Relaxed structures from a DFT study of these cases:
- interstitial C in PtAl2 (Fm-3m)
- a neutral Al vacancy in PtAl2 (Fm-3m)
- C trapped at a vacancy of Al in PtAl2 (Fm-3m)
- a neutral Pt vacancy in PtAl2 (Fm-3m)
- C trapped at a vacancy of Pt in PtAl2 (Fm-3m)
- C migration by the interstitial mechanism in PtAl2 (Fm-3m)

They can include metastable forms, forms that only their symmetry keeps from distorting, and reference structures, such as a clean host or a free molecule. Many lattices were held, and may come from another functional. Learned potentials proposed many of the starting structures, and made any amorphous part.

A perfect crystal (PtAl2), loosely relaxed in r2SCAN+rVV10 with the lattice free:
{"group": "Fm-3m", "cell": {"a": 5.892}, "sites": [["Al", "8c", 0.25, 0.25, 0.25], ["Pt", "4a", 0, 0, 0]]}

A supercell (64 Al, 1 C and 32 Pt atoms), relaxed in r2SCAN:
97
Lattice="0 -11.8049 0 -11.8049 0 0 0 0 -11.8049" pbc="T T T"
Pt -11.758 -5.952 -11.759
Pt -5.951 -5.951 -11.758
Al -10.485 -4.252 -10.486
Al -7.225 -4.253 -10.485
Al -4.412 -1.483 -10.367
Al -1.492 -1.483 -10.367
Al -10.331 -10.345 -10.332
Al -7.378 -10.346 -10.332
Al -4.407 -10.346 -10.34
Al -1.497 -10.345 -10.34
Al -10.277 -7.464 -10.278
Al -7.431 -7.464 -10.278
Al -4.431 -7.388 -10.318
Al -1.472 -7.388 -10.319
Al -4.409 -4.452 -10.324
Al -1.495 -4.452 -10.325
Al -10.333 -1.426 -10.334
Al -7.376 -1.427 -10.333
Pt -5.858 -8.902 -8.855
Pt -0.045 -8.903 -8.855
C -8.854 -7.073 -8.855
Pt -2.951 -5.917 -8.855
Pt -8.856 -5.083 -8.856
Pt -5.858 -2.9 -8.855
Pt -0.046 -2.9 -8.856
Pt -8.855 -0.001 -8.856
Pt -2.952 -0.033 -8.855
Al -10.331 -10.346 -7.378
Al -7.378 -10.346 -7.379
Al -4.407 -10.346 -7.37
Al -1.497 -10.345 -7.371
Al -10.278 -7.464 -7.432
Al -7.431 -7.464 -7.432
Al -4.432 -7.388 -7.392
Al -1.472 -7.388 -7.392
Al -4.409 -4.452 -7.386
Al -1.494 -4.452 -7.386
Al -10.333 -1.426 -7.377
Al -7.377 -1.427 -7.377
Al -4.412 -1.483 -7.344
Al -1.492 -1.483 -7.344
Al -10.485 -4.253 -7.225
Al -7.225 -4.253 -7.226
Pt -11.758 -5.952 -5.951
Pt -5.951 -5.951 -5.952
Pt -5.885 -11.792 -5.886
Pt -0.019 -11.792 -5.886
Pt -8.854 -8.903 -5.859
Pt -2.952 -8.859 -5.89
Pt -2.952 -2.981 -5.88
Pt -8.855 -2.9 -5.859
Al -4.45 -4.483 -4.451
Al -1.454 -4.483 -4.45
Al -10.34 -10.346 -4.408
Al -7.369 -10.346 -4.408
Al -4.416 -10.333 -4.416
Al -1.489 -10.334 -4.416
Al -10.318 -7.388 -4.432
Al -7.391 -7.388 -4.432
Al -4.439 -7.372 -4.439
Al -1.466 -7.372 -4.439
Al -10.324 -4.452 -4.41
Al -7.385 -4.452 -4.41
Al -10.366 -1.483 -4.413
Al -7.343 -1.483 -4.413
Al -4.425 -1.495 -4.426
Al -1.479 -1.494 -4.425
Pt -5.889 -8.859 -2.953
Pt -0.015 -8.86 -2.953
Pt -8.854 -5.917 -2.952
Pt -2.952 -5.914 -2.953
Pt -5.879 -2.981 -2.953
Pt -0.025 -2.981 -2.952
Pt -8.854 -0.033 -2.953
Pt -2.953 -0.019 -2.953
Al -10.339 -10.345 -1.498
Al -7.37 -10.345 -1.498
Al -4.416 -10.333 -1.49
Al -1.489 -10.334 -1.49
Al -10.318 -7.388 -1.473
Al -7.391 -7.388 -1.473
Al -4.439 -7.372 -1.466
Al -1.466 -7.372 -1.466
Al -10.324 -4.452 -1.495
Al -7.385 -4.452 -1.495
Al -4.45 -4.483 -1.454
Al -1.454 -4.483 -1.454
Al -10.366 -1.482 -1.492
Al -7.343 -1.483 -1.492
Al -4.425 -1.494 -1.48
Al -1.48 -1.494 -1.48
Pt -5.885 -11.792 -0.02
Pt -0.019 -11.791 -0.02
Pt -8.854 -8.902 -0.046
Pt -2.952 -8.86 -0.016
Pt -2.952 -2.981 -0.026
Pt -8.855 -2.9 -0.047

A supercell (63 Al and 32 Pt atoms), relaxed in r2SCAN:
95
Lattice="0 -11.8049 0 -11.8049 0 0 0 0 -11.8049" pbc="T T T"
Pt -5.904 -11.803 -11.803
Pt -2.953 -8.853 -11.804
Pt -11.803 -5.906 -11.803
Pt -8.851 -2.953 -11.803
Al -10.36 -10.359 -10.359
Al -4.397 -4.396 -10.359
Al -7.384 -10.329 -10.328
Al -4.426 -10.33 -10.33
Al -1.496 -10.346 -10.345
Al -10.329 -7.385 -10.327
Al -7.377 -7.378 -10.346
Al -4.427 -7.372 -10.329
Al -1.477 -7.378 -10.337
Al -10.329 -4.427 -10.33
Al -7.371 -4.427 -10.328
Al -1.455 -4.412 -10.345
Al -10.344 -1.497 -10.345
Al -7.378 -1.475 -10.337
Al -4.411 -1.454 -10.346
Al -1.476 -1.476 -10.338
Pt -2.953 -11.804 -8.852
Pt -5.905 -8.85 -8.85
Pt -0.009 -8.868 -8.868
Pt -8.85 -5.906 -8.851
Pt -2.945 -5.887 -8.868
Pt -11.803 -2.954 -8.853
Pt -5.888 -2.942 -8.868
Pt -8.869 -0.006 -8.868
Al -10.329 -10.328 -7.385
Al -7.378 -10.347 -7.378
Al -4.427 -10.329 -7.372
Al -1.476 -10.338 -7.378
Al -10.346 -7.379 -7.379
Al -7.378 -7.378 -7.378
Al -4.409 -7.378 -7.378
Al -1.477 -7.378 -7.378
Al -10.328 -4.428 -7.372
Al -7.377 -4.41 -7.379
Al -4.428 -4.426 -7.384
Al -1.476 -4.419 -7.378
Al -10.337 -1.476 -7.379
Al -7.378 -1.474 -7.378
Al -4.418 -1.475 -7.377
Al -1.475 -1.476 -7.379
Pt -11.803 -11.804 -5.905
Pt -8.85 -8.851 -5.906
Pt -2.945 -8.868 -5.887
Pt -5.905 -5.906 -5.906
Pt -0.007 -5.889 -5.889
Pt -2.952 -2.952 -5.903
Pt -8.867 -2.945 -5.89
Pt -5.887 -0.006 -5.888
Al -4.396 -10.359 -4.396
Al -10.329 -10.33 -4.427
Al -7.371 -10.328 -4.427
Al -1.454 -10.345 -4.412
Al -10.328 -7.372 -4.428
Al -7.377 -7.379 -4.41
Al -4.428 -7.385 -4.427
Al -1.475 -7.378 -4.419
Al -10.357 -4.399 -4.399
Al -7.384 -4.428 -4.428
Al -4.426 -4.427 -4.427
Al -1.496 -4.412 -4.412
Al -10.343 -1.455 -4.412
Al -7.378 -1.476 -4.42
Al -4.41 -1.496 -4.411
Al -1.472 -1.477 -4.418
Pt -8.85 -11.803 -2.953
Pt -11.802 -8.852 -2.954
Pt -2.953 -5.904 -2.953
Pt -5.904 -2.953 -2.954
Pt -5.888 -8.868 -2.943
Pt -8.867 -5.889 -2.945
Pt -0.002 -2.948 -2.947
Pt -2.944 -0.006 -2.945
Al -10.344 -10.345 -1.497
Al -7.378 -10.337 -1.475
Al -4.411 -10.345 -1.455
Al -1.475 -10.338 -1.476
Al -10.336 -7.378 -1.476
Al -7.378 -7.378 -1.474
Al -4.418 -7.378 -1.475
Al -1.475 -7.379 -1.476
Al -10.343 -4.413 -1.454
Al -7.378 -4.419 -1.476
Al -4.411 -4.412 -1.497
Al -1.474 -4.419 -1.476
Al -10.337 -1.476 -1.477
Al -7.377 -1.476 -1.476
Al -4.418 -1.475 -1.476
Pt -8.868 -8.868 -0.006
Pt -5.888 -5.887 -0.007
Pt -2.945 -2.945 -0.007
Pt -0.005 -0.006 -0.006

A supercell (63 Al, 1 C and 32 Pt atoms), relaxed in r2SCAN:
96
Lattice="0 -11.8049 0 -11.8049 0 0 0 0 -11.8049" pbc="T T T"
Pt -5.896 -11.802 -11.803
Pt -2.954 -8.859 -11.804
Pt -11.792 -5.92 -11.793
Pt -8.835 -2.964 -11.793
Al -10.42 -10.413 -10.422
Al -1.458 -10.37 -10.387
Al -7.377 -7.38 -10.365
Al -4.345 -4.337 -10.419
Al -4.388 -1.493 -10.385
Al -7.395 -10.329 -10.331
Al -4.425 -10.331 -10.322
Al -10.319 -7.407 -10.32
Al -4.427 -7.361 -10.331
Al -1.476 -7.392 -10.333
Al -10.322 -4.434 -10.323
Al -7.349 -4.438 -10.319
Al -1.45 -4.418 -10.339
Al -10.34 -1.502 -10.341
Al -7.364 -1.474 -10.333
Al -1.456 -1.496 -10.245
Pt -0.009 -8.886 -8.881
Pt -5.909 -8.848 -8.86
Pt -2.943 -5.873 -8.884
Pt -5.872 -2.942 -8.879
Pt -8.884 -0.009 -8.885
Pt -2.941 -0.009 -8.869
Pt -8.847 -5.91 -8.849
Pt -11.792 -2.964 -8.836
Al -10.33 -10.33 -7.397
Al -7.387 -10.347 -7.389
Al -4.425 -10.33 -7.393
Al -1.486 -10.334 -7.389
Al -10.363 -7.379 -7.379
Al -7.377 -7.378 -7.379
Al -4.41 -7.369 -7.388
Al -1.463 -7.369 -7.388
Al -10.318 -4.438 -7.351
Al -7.377 -4.393 -7.378
Al -4.426 -4.426 -7.396
Al -1.476 -4.424 -7.365
Al -10.332 -1.475 -7.366
Al -7.387 -1.486 -7.388
Al -4.422 -1.465 -7.389
Al -1.471 -1.48 -7.36
Pt -11.802 -11.802 -5.898
Pt -2.949 -8.851 -5.906
Pt -8.859 -8.848 -5.91
Pt -5.908 -5.896 -5.91
Pt -0.008 -5.877 -5.872
Pt -2.953 -2.953 -5.898
Pt -8.879 -2.942 -5.873
Pt -5.904 -0.001 -5.906
Al -4.449 -10.306 -4.45
Al -10.32 -10.331 -4.426
Al -7.391 -10.33 -4.427
Al -1.457 -10.315 -4.442
Al -10.329 -7.361 -4.428
Al -7.387 -7.369 -4.411
Al -4.425 -7.364 -4.427
Al -1.486 -7.368 -4.423
Al -7.395 -4.426 -4.428
Al -4.425 -4.435 -4.426
Al -1.457 -4.371 -4.388
Al -10.384 -1.493 -4.389
Al -7.387 -1.465 -4.424
Al -4.44 -1.493 -4.442
Al -1.516 -1.434 -4.435
Al -10.418 -4.337 -4.346
Pt -3.02 -11.735 -3.022
Pt -11.802 -8.859 -2.955
Pt -5.904 -8.851 -2.951
Pt -5.897 -2.953 -2.955
Pt -8.883 -5.873 -2.944
Pt -2.941 -5.887 -2.942
Pt -8.867 -0.009 -2.943
Pt -0.146 -2.803 -2.753
Al -10.386 -10.37 -1.459
Al -7.387 -10.334 -1.487
Al -4.441 -10.315 -1.458
Al -1.517 -10.32 -1.519
Al -10.332 -7.391 -1.477
Al -7.387 -7.369 -1.465
Al -4.422 -7.368 -1.487
Al -1.471 -7.396 -1.472
Al -1.456 -4.508 -1.456
Al -10.338 -4.418 -1.45
Al -7.364 -4.424 -1.478
Al -4.387 -4.371 -1.458
Al -10.243 -1.496 -1.457
Al -7.359 -1.48 -1.472
Al -4.434 -1.433 -1.518
C -1.055 -1.904 -1.055
Pt -0.151 -0.205 -0.153
Pt -2.752 -2.803 -0.147
Pt -8.88 -8.886 -0.01
Pt -5.871 -5.877 -0.01

A supercell (63 Al, 1 C and 32 Pt atoms), relaxed in r2SCAN:
96
Lattice="0 -11.8049 0 -11.8049 0 0 0 0 -11.8049" pbc="T T T"
Pt -11.726 -11.754 -11.754
Pt -5.936 -11.792 -11.792
Pt -0.005 -5.912 -11.795
Pt -8.861 -2.961 -11.795
Al -4.342 -4.365 -10.392
Al -1.502 -4.384 -10.373
Al -10.313 -10.319 -10.319
Al -7.383 -10.315 -10.315
Al -4.437 -10.336 -10.336
Al -1.493 -10.33 -10.33
Al -10.324 -7.373 -10.324
Al -7.37 -7.378 -10.345
Al -4.421 -7.364 -10.332
Al -1.475 -7.376 -10.332
Al -10.341 -4.437 -10.32
Al -7.354 -4.424 -10.333
Al -10.323 -1.509 -10.32
Al -7.388 -1.475 -10.329
Al -4.418 -1.467 -10.338
Al -1.423 -1.438 -10.306
Pt -11.804 -8.858 -8.857
Pt -8.841 -5.902 -8.855
Pt -2.94 -5.893 -8.864
Pt -5.881 -2.948 -8.873
Pt -8.864 -0.004 -8.851
Pt -2.952 -0.002 -8.865
Pt -5.894 -8.844 -8.844
Pt -0.005 -2.962 -8.845
Al -10.324 -10.324 -7.373
Al -7.37 -10.345 -7.378
Al -4.421 -10.333 -7.364
Al -1.475 -10.332 -7.376
Al -10.33 -7.379 -7.379
Al -7.373 -7.379 -7.378
Al -4.402 -7.379 -7.378
Al -1.478 -7.379 -7.378
Al -10.324 -4.433 -7.384
Al -7.37 -4.413 -7.379
Al -4.421 -4.424 -7.393
Al -1.475 -4.425 -7.381
Al -10.338 -1.476 -7.378
Al -7.363 -1.476 -7.378
Al -4.418 -1.476 -7.378
Al -1.48 -1.476 -7.379
Pt -0.006 -11.795 -5.911
Pt -8.841 -8.855 -5.902
Pt -2.94 -8.864 -5.892
Pt -11.803 -5.901 -5.9
Pt -5.893 -5.913 -5.913
Pt -8.863 -2.948 -5.906
Pt -2.952 -2.95 -5.892
Pt -5.88 -0.004 -5.883
Al -1.423 -1.514 -4.451
Al -4.342 -10.392 -4.364
Al -1.502 -10.373 -4.384
Al -10.341 -10.32 -4.437
Al -7.354 -10.333 -4.423
Al -10.323 -7.384 -4.433
Al -7.37 -7.379 -4.413
Al -4.421 -7.393 -4.424
Al -1.475 -7.381 -4.425
Al -10.313 -4.439 -4.439
Al -7.382 -4.442 -4.442
Al -4.437 -4.421 -4.421
Al -1.493 -4.428 -4.428
Al -7.388 -1.477 -4.427
Al -4.417 -1.485 -4.419
Al -10.323 -1.443 -4.437
Pt -8.861 -11.796 -2.961
Pt -0.005 -8.845 -2.962
Pt -11.726 -3.005 -3.005
Pt -5.936 -2.964 -2.965
Pt -5.881 -8.873 -2.948
Pt -8.863 -5.906 -2.948
Pt -2.952 -5.892 -2.95
Pt -2.845 -0.127 -2.825
Al -10.323 -10.32 -1.508
Al -7.388 -10.329 -1.475
Al -4.418 -10.338 -1.467
Al -10.338 -7.378 -1.476
Al -7.363 -7.378 -1.476
Al -4.418 -7.378 -1.476
Al -1.48 -7.379 -1.476
Al -1.423 -4.452 -1.514
Al -7.387 -4.427 -1.477
Al -4.417 -4.419 -1.485
Al -10.347 -1.477 -1.476
Al -7.417 -1.476 -1.476
Al -4.612 -1.476 -1.476
C -2.456 -1.476 -1.476
Al -1.423 -10.305 -1.438
Al -10.323 -4.437 -1.443
Pt -2.845 -2.825 -0.127
Pt -8.863 -8.851 -0.004
Pt -2.952 -8.865 -0.002
Pt -5.88 -5.883 -0.004

A supercell (63 Al, 1 C and 32 Pt atoms), relaxed in r2SCAN:
96
Lattice="0 -11.8049 0 -11.8049 0 0 0 0 -11.8049" pbc="T T T"
Pt -11.751 -11.799 -11.752
Pt -8.851 -8.876 -11.788
Pt -2.952 -8.814 -11.769
Pt -11.788 -5.887 -11.789
Pt -5.913 -5.894 -11.794
Pt -8.832 -2.952 -11.794
Pt -2.962 -3.029 -11.751
Al -7.345 -10.384 -10.357
Al -4.407 -1.468 -10.357
Al -1.462 -1.49 -10.368
Al -10.317 -10.35 -10.318
Al -4.419 -10.352 -10.326
Al -1.494 -10.345 -10.301
Al -10.327 -7.384 -10.328
Al -7.38 -7.393 -10.329
Al -4.451 -7.383 -10.324
Al -1.443 -7.384 -10.328
Al -10.318 -4.418 -10.319
Al -7.383 -4.43 -10.321
Al -4.429 -4.436 -10.333
Al -1.433 -4.426 -10.317
Al -10.316 -1.512 -10.316
Al -7.353 -1.462 -10.349
Pt -11.787 -8.876 -8.851
Pt -5.917 -8.878 -8.857
Pt -8.856 -5.907 -8.857
Pt -2.943 -5.908 -8.877
Pt -5.902 -2.952 -8.871
Pt -8.854 -0.017 -8.855
Pt -2.946 -0.025 -8.863
Pt -11.793 -2.952 -8.832
Al -7.373 -10.369 -7.374
Al -4.421 -10.35 -7.387
Al -1.483 -10.354 -7.388
Al -10.328 -7.392 -7.381
Al -7.395 -7.397 -7.395
Al -4.444 -7.377 -7.408
Al -1.456 -7.375 -7.399
Al -4.454 -4.454 -7.408
Al -10.32 -4.431 -7.384
Al -7.39 -4.418 -7.39
Al -1.46 -4.445 -7.396
Al -10.348 -1.462 -7.354
Al -7.371 -1.477 -7.372
Al -4.421 -1.482 -7.389
Al -1.496 -1.493 -7.355
Al -10.356 -10.384 -7.346
Pt -2.954 -8.813 -5.952
Pt -2.969 -3.025 -5.964
Pt -8.857 -8.878 -5.917
Pt -11.794 -5.894 -5.913
Pt -5.931 -5.916 -5.931
Pt -8.87 -2.953 -5.902
Pt -5.875 -0.017 -5.876
Pt -0.064 -0.042 -5.848
Al -4.486 -10.223 -4.486
Al -1.374 -10.186 -4.54
Al -10.324 -7.383 -4.452
Al -7.407 -4.454 -4.454
Al -4.486 -1.605 -4.487
Al -10.326 -10.352 -4.42
Al -7.387 -10.351 -4.421
Al -7.408 -7.377 -4.444
Al -4.435 -7.355 -4.435
Al -1.477 -7.343 -4.428
Al -4.441 -4.476 -4.441
Al -10.333 -4.436 -4.429
Al -1.492 -4.442 -4.434
Al -10.357 -1.468 -4.407
Al -7.389 -1.482 -4.422
Al -1.542 -1.574 -4.321
C -3.085 -1.285 -3.087
Pt -11.769 -8.814 -2.953
Pt -5.952 -8.813 -2.955
Pt -2.952 -5.904 -2.952
Pt -11.751 -3.028 -2.961
Pt -5.964 -3.025 -2.969
Pt -8.877 -5.908 -2.944
Pt -8.863 -0.025 -2.947
Pt -2.849 -11.17 -2.848
Al -7.388 -10.354 -1.484
Al -10.3 -10.345 -1.494
Al -7.399 -7.375 -1.457
Al -4.427 -7.343 -1.478
Al -1.47 -7.331 -1.47
Al -7.396 -4.445 -1.461
Al -4.434 -4.442 -1.492
Al -1.478 -4.42 -1.478
Al -4.319 -1.575 -1.542
Al -10.368 -1.49 -1.463
Al -7.354 -1.492 -1.496
Al -4.54 -10.185 -1.373
Al -10.328 -7.384 -1.443
Al -10.317 -4.426 -1.433
Al -1.276 -10.167 -1.276
Pt -5.847 -0.042 -0.064

A supercell (63 Al, 1 C and 32 Pt atoms), relaxed in r2SCAN:
96
Lattice="0 -11.8049 0 -11.8049 0 0 0 0 -11.8049" pbc="T T T"
Pt -5.905 -0.003 -11.799
Al -10.438 -10.349 -10.438
Al -1.399 -10.342 -10.426
Al -4.409 -4.395 -10.362
Al -10.447 -1.508 -10.448
Al -7.396 -10.339 -10.341
Al -4.416 -10.334 -10.336
Al -10.337 -7.395 -10.338
Al -7.374 -7.389 -10.336
Al -4.436 -7.38 -10.324
Al -1.483 -7.388 -10.335
Al -1.471 -4.452 -10.34
Al -10.327 -4.437 -10.328
Al -7.378 -4.423 -10.331
Al -1.548 -1.561 -10.289
Al -7.396 -1.481 -10.345
Al -4.419 -1.464 -10.339
Pt -8.966 -0.012 -8.967
Pt -2.892 -11.783 -8.911
Pt -0.01 -8.86 -8.855
Pt -8.852 -5.922 -8.853
Pt -2.958 -5.903 -8.857
Pt -5.895 -2.935 -8.855
Pt -0.011 -2.948 -8.867
Pt -5.907 -8.877 -8.846
Al -7.411 -10.386 -7.412
Al -4.409 -10.354 -7.384
Al -10.34 -10.339 -7.397
Al -1.474 -10.339 -7.381
Al -10.335 -7.389 -7.375
Al -7.375 -7.396 -7.376
Al -4.418 -7.4 -7.372
Al -1.489 -7.388 -7.371
Al -10.33 -4.423 -7.38
Al -7.384 -4.416 -7.386
Al -4.421 -4.418 -7.385
Al -1.481 -4.418 -7.379
Al -10.344 -1.481 -7.398
Al -1.475 -1.467 -7.374
Al -7.409 -1.444 -7.411
Al -4.403 -1.446 -7.403
Pt -8.846 -8.877 -5.908
Pt -2.954 -8.887 -5.872
Pt -5.903 -5.913 -5.905
Pt -0.005 -5.899 -5.906
Pt -8.853 -2.936 -5.898
Pt -2.957 -2.936 -5.896
Pt -11.798 -0.003 -5.905
Pt -5.896 -0.01 -5.897
Al -7.383 -10.354 -4.411
Al -4.37 -10.407 -4.37
Al -1.452 -10.357 -4.393
Al -10.334 -10.334 -4.417
Al -10.323 -7.38 -4.437
Al -7.371 -7.4 -4.42
Al -4.42 -7.39 -4.421
Al -1.476 -7.382 -4.43
Al -10.36 -4.396 -4.412
Al -7.383 -4.419 -4.423
Al -4.427 -4.424 -4.428
Al -1.486 -4.426 -4.43
Al -10.338 -1.464 -4.421
Al -4.396 -1.46 -4.397
Al -1.466 -1.472 -4.416
Al -7.401 -1.447 -4.405
Pt -5.871 -8.886 -2.955
Pt -0.002 -8.851 -2.962
Pt -8.856 -5.904 -2.96
Pt -0.036 -2.959 -2.951
Pt -5.895 -2.936 -2.959
Pt -8.909 -11.783 -2.894
Pt -2.949 -5.908 -2.95
Pt -2.863 -0.038 -2.864
Al -4.393 -10.356 -1.453
Al -7.38 -10.339 -1.475
Al -10.334 -7.388 -1.485
Al -7.37 -7.388 -1.49
Al -4.429 -7.381 -1.477
Al -1.471 -7.384 -1.472
Al -10.338 -4.453 -1.472
Al -7.378 -4.419 -1.483
Al -4.428 -4.425 -1.487
Al -1.47 -4.395 -1.472
Al -10.287 -1.562 -1.55
Al -7.373 -1.467 -1.477
Al -4.416 -1.471 -1.468
Al -10.424 -10.342 -1.4
Al -1.396 -10.348 -1.397
Pt -0.787 -1.082 -0.79
C -0.007 -11.04 -0.009
Pt -8.855 -8.86 -0.011
Pt -2.961 -8.851 -0.003
Pt -5.904 -5.899 -0.006
Pt 0 -5.91 -0.001
Pt -2.949 -2.957 -0.039
Pt -8.865 -2.948 -0.012

A supercell (64 Al and 31 Pt atoms), relaxed in r2SCAN:
95
Lattice="0 -11.8049 0 -11.8049 0 0 0 0 -11.8049" pbc="T T T"
Al -10.331 -10.33 -10.328
Al -7.377 -10.334 -10.333
Al -4.43 -10.334 -10.333
Al -1.474 -10.331 -10.329
Al -10.335 -7.377 -10.333
Al -7.389 -7.388 -10.343
Al -4.418 -7.388 -10.343
Al -1.472 -7.377 -10.333
Al -10.334 -4.429 -10.333
Al -7.389 -4.418 -10.343
Al -4.418 -4.418 -10.343
Al -1.472 -4.43 -10.333
Al -10.332 -1.473 -10.33
Al -7.378 -1.472 -10.333
Al -4.43 -1.472 -10.333
Al -1.474 -1.474 -10.33
Pt -5.904 -8.86 -8.86
Pt -0.002 -8.884 -8.882
Pt -8.861 -5.904 -8.86
Pt -2.947 -5.903 -8.86
Pt -5.904 -2.946 -8.86
Pt 0 -2.92 -8.884
Pt -8.886 0 -8.884
Pt -2.922 0 -8.884
Al -10.334 -10.334 -7.375
Al -7.388 -10.343 -7.388
Al -4.419 -10.342 -7.388
Al -1.473 -10.334 -7.375
Al -10.343 -7.387 -7.387
Al -7.384 -7.384 -7.384
Al -4.422 -7.384 -7.385
Al -1.464 -7.387 -7.387
Al -10.343 -4.418 -7.387
Al -7.385 -4.422 -7.385
Al -4.422 -4.421 -7.385
Al -1.463 -4.418 -7.388
Al -10.334 -1.472 -7.376
Al -7.388 -1.463 -7.388
Al -4.419 -1.463 -7.387
Al -1.473 -1.472 -7.376
Pt -8.86 -8.859 -5.903
Pt -2.948 -8.859 -5.903
Pt -5.903 -5.902 -5.902
Pt -0.001 -5.903 -5.902
Pt -8.86 -2.947 -5.903
Pt -2.947 -2.946 -5.903
Pt -5.904 0 -5.903
Pt -0.001 -0.001 -5.902
Al -10.333 -10.334 -4.43
Al -7.388 -10.343 -4.418
Al -4.419 -10.343 -4.418
Al -1.473 -10.333 -4.43
Al -10.343 -7.387 -4.418
Al -7.385 -7.384 -4.421
Al -4.422 -7.384 -4.42
Al -1.463 -7.388 -4.418
Al -10.343 -4.418 -4.418
Al -7.385 -4.421 -4.42
Al -4.421 -4.421 -4.42
Al -1.463 -4.418 -4.418
Al -10.333 -1.473 -4.43
Al -7.387 -1.463 -4.418
Al -4.419 -1.462 -4.418
Al -1.473 -1.472 -4.429
Pt -5.904 -8.86 -2.945
Pt 0 -8.885 -2.922
Pt -8.86 -5.903 -2.946
Pt -2.946 -5.903 -2.945
Pt -5.903 -2.946 -2.945
Pt -0.001 -2.921 -2.921
Pt -8.884 -0.002 -2.923
Pt -2.922 0.001 -2.922
Al -10.332 -10.331 -1.477
Al -7.377 -10.335 -1.472
Al -4.43 -10.334 -1.472
Al -1.474 -10.333 -1.475
Al -10.334 -7.376 -1.473
Al -7.389 -7.388 -1.462
Al -4.418 -7.388 -1.462
Al -1.472 -7.378 -1.472
Al -10.334 -4.43 -1.472
Al -7.388 -4.418 -1.462
Al -4.418 -4.418 -1.462
Al -1.472 -4.429 -1.472
Al -10.332 -1.474 -1.476
Al -7.377 -1.472 -1.472
Al -4.429 -1.471 -1.472
Al -1.477 -1.475 -1.478
Pt -8.887 -8.886 -0.001
Pt -2.919 -8.887 0
Pt -5.904 -5.903 0.001
Pt -0.001 -5.903 0
Pt -8.887 -2.919 0
Pt -2.92 -2.92 0
Pt -5.904 -0.001 0

A supercell (64 Al, 1 C and 31 Pt atoms), relaxed in r2SCAN:
96
Lattice="0 -11.8049 0 -11.8049 0 0 0 0 -11.8049" pbc="T T T"
Pt -8.914 -8.914 -11.803
C -0.002 0 -11.798
Al -10.411 -10.411 -10.41
Al -1.397 -10.41 -10.409
Al -7.395 -7.396 -10.351
Al -4.41 -7.396 -10.353
Al -7.395 -4.411 -10.353
Al -4.411 -4.411 -10.353
Al -10.409 -1.398 -10.409
Al -1.396 -1.397 -10.41
Al -7.387 -10.336 -10.335
Al -4.417 -10.336 -10.336
Al -10.336 -7.388 -10.336
Al -1.47 -7.388 -10.336
Al -10.335 -4.416 -10.335
Al -1.471 -4.417 -10.335
Al -7.388 -1.471 -10.336
Al -4.417 -1.471 -10.335
Pt -5.902 -8.864 -8.863
Pt 0 -8.915 -8.915
Pt -8.864 -5.903 -8.863
Pt -2.943 -5.903 -8.863
Pt -5.903 -2.943 -8.864
Pt -0.001 -2.892 -8.914
Pt -8.914 0 -8.915
Pt -2.891 -0.001 -8.914
Al -7.396 -10.353 -7.396
Al -4.41 -10.354 -7.396
Al -10.336 -10.337 -7.39
Al -1.469 -10.336 -7.389
Al -10.353 -7.396 -7.396
Al -7.388 -7.388 -7.387
Al -4.419 -7.387 -7.387
Al -1.453 -7.396 -7.396
Al -10.353 -4.411 -7.396
Al -7.386 -4.42 -7.387
Al -4.419 -4.419 -7.387
Al -1.453 -4.411 -7.395
Al -10.336 -1.47 -7.39
Al -7.395 -1.453 -7.396
Al -4.41 -1.454 -7.396
Al -1.47 -1.47 -7.389
Pt -8.865 -8.866 -5.903
Pt -2.942 -8.864 -5.904
Pt -5.904 -5.904 -5.903
Pt 0 -5.904 -5.904
Pt -8.863 -2.943 -5.905
Pt -2.942 -2.942 -5.903
Pt -5.903 0 -5.904
Pt 0 -0.002 -5.901
Al -7.396 -10.354 -4.411
Al -4.411 -10.352 -4.411
Al -10.336 -10.336 -4.416
Al -1.471 -10.335 -4.418
Al -10.353 -7.396 -4.41
Al -7.388 -7.389 -4.42
Al -4.419 -7.389 -4.419
Al -1.453 -7.396 -4.411
Al -10.352 -4.412 -4.411
Al -7.389 -4.42 -4.419
Al -4.418 -4.42 -4.42
Al -1.452 -4.411 -4.411
Al -10.334 -1.472 -4.418
Al -7.395 -1.454 -4.411
Al -4.411 -1.453 -4.411
Al -1.471 -1.471 -4.416
Pt -5.904 -8.864 -2.942
Pt -0.002 -8.914 -2.891
Pt -8.863 -5.905 -2.942
Pt -2.943 -5.904 -2.944
Pt -5.903 -2.944 -2.945
Pt 0.001 -2.893 -2.892
Pt -8.914 -0.002 -2.892
Pt -2.893 0 -2.892
Al -7.389 -10.336 -1.47
Al -4.417 -10.335 -1.471
Al -10.336 -7.39 -1.469
Al -7.396 -7.397 -1.452
Al -4.411 -7.396 -1.454
Al -1.471 -7.388 -1.47
Al -10.334 -4.418 -1.472
Al -7.395 -4.412 -1.454
Al -4.411 -4.411 -1.454
Al -1.472 -4.417 -1.472
Al -7.387 -1.472 -1.472
Al -4.417 -1.472 -1.472
Al -10.407 -10.408 -1.399
Al -1.398 -10.409 -1.398
Al -10.407 -1.399 -1.399
Al -1.399 -1.4 -1.399
Pt -2.891 -8.914 -0.001
Pt -5.903 -5.904 0
Pt -0.001 -5.901 -0.002
Pt -8.913 -2.892 -0.001
Pt -2.893 -2.893 -0.001
Pt -5.902 -0.002 -0.002
